Relaxed surfaces of Zr4C3N (R-3m)

Miller indices refer to the conventional cell with roughly a = 3.3 Å, c = 32.4 Å. A slab's termination, or an adsorbate's site, needn't be the most stable one. Unless it was free, the lattice is the bulk crystal's, which may come from another functional.

A (01-18) slab (15 C, 5 N and 20 Zr atoms), relaxed in r2SCAN:
40
Lattice="3.3139 0 0 0 13.2412 0 0 0 24.4402" pbc="T T F"
C 0 6.56 7.521
C 0 9.939 7.532
C 0 0.053 7.6
N 0 3.269 7.621
Zr 1.657 4.961 7.639
Zr 1.657 8.258 7.606
Zr 1.657 11.567 7.628
Zr 1.657 1.632 7.698
N 1.657 1.645 9.839
C 1.657 4.912 9.832
C 1.657 8.257 9.837
Zr 0 3.335 9.924
Zr 0 6.621 9.899
Zr 0 9.9 9.891
C 1.657 11.608 9.876
Zr 0 13.184 9.914
Zr 1.657 1.667 12.23
C 0 3.253 12.212
Zr 1.657 4.962 12.23
C 0 6.606 12.22
Zr 1.657 8.251 12.21
C 0 9.959 12.228
Zr 1.657 11.546 12.21
N 0 13.227 12.22
Zr 0 0.028 14.526
Zr 0 3.313 14.549
Zr 0 6.591 14.541
Zr 0 9.877 14.517
C 1.657 1.605 14.565
C 1.657 4.956 14.603
C 1.657 8.3 14.609
N 1.657 11.568 14.601
Zr 1.657 11.581 16.742
Zr 1.657 1.646 16.812
Zr 1.657 4.954 16.834
Zr 1.657 8.252 16.801
N 0 9.944 16.819
C 0 13.159 16.84
C 0 3.274 16.909
C 0 6.653 16.919

A (0 1 -1 11) slab (30 C, 10 N and 40 Zr atoms), relaxed in r2SCAN:
80
Lattice="6.6277 0 0 1.6569 15.0828 0 0 0 25.2801" pbc="T T F"
N 6.628 11.989 7.62
Zr 1.547 13.377 7.829
Zr 5.081 13.377 7.83
C 3.314 14.892 7.94
C 6.628 14.9 8.048
Zr 3.309 1.483 8.366
Zr 6.633 1.482 8.368
C 4.971 3.103 8.522
C 1.657 3.094 8.561
Zr 3.314 4.7 8.886
Zr 6.627 4.699 8.88
C 1.654 6.386 9.094
C 4.974 6.38 9.12
Zr 6.63 7.913 9.444
Zr 3.311 7.915 9.456
N 1.689 9.543 9.623
N 4.939 9.548 9.615
Zr 6.627 11.231 9.597
Zr 3.316 11.134 9.889
C 1.664 12.83 9.973
C 4.964 12.83 9.974
Zr 3.314 14.497 10.329
Zr 6.628 14.543 10.389
C 3.312 1.071 10.567
C 6.63 1.071 10.568
Zr 1.657 2.679 10.86
Zr 4.97 2.694 10.874
C 3.318 4.372 11.109
C 6.623 4.373 11.107
Zr 1.654 5.929 11.384
Zr 4.973 5.926 11.38
N 3.315 7.593 11.578
N 6.627 7.614 11.575
Zr 1.626 9.287 11.891
Zr 5.002 9.281 11.891
C 3.314 10.848 12.056
C 6.628 10.84 12.083
Zr 1.642 12.515 12.359
Zr 4.986 12.515 12.36
C 3.314 14.151 12.629
C 6.628 14.145 12.651
Zr 3.299 0.697 12.921
Zr 6.643 0.698 12.921
C 1.657 2.372 13.197
C 4.971 2.365 13.224
Zr 3.282 3.931 13.389
Zr 6.659 3.926 13.389
N 1.658 5.598 13.706
N 4.969 5.619 13.702
Zr 3.311 7.287 13.9
Zr 6.631 7.283 13.896
C 1.661 8.84 14.173
C 4.967 8.841 14.171
Zr 3.314 10.518 14.406
Zr 6.627 10.533 14.421
C 1.655 12.142 14.713
C 4.972 12.141 14.713
Zr 3.314 13.753 14.892
Zr 6.628 13.798 14.951
C 3.321 0.383 15.306
C 6.621 0.383 15.307
Zr 4.969 2.078 15.391
Zr 1.657 1.982 15.683
N 3.346 3.665 15.665
N 6.596 3.67 15.657
Zr 1.654 5.299 15.836
Zr 4.974 5.298 15.824
C 3.311 6.833 16.16
C 6.631 6.827 16.186
Zr 1.657 8.514 16.4
Zr 4.971 8.513 16.394
C 6.628 10.118 16.719
C 3.314 10.11 16.758
Zr 1.651 11.73 16.913
Zr 4.976 11.73 16.914
C 3.314 13.396 17.233
C 6.628 13.403 17.34
Zr 1.767 14.919 17.452
Zr 4.861 14.918 17.45
N 1.657 1.223 17.66
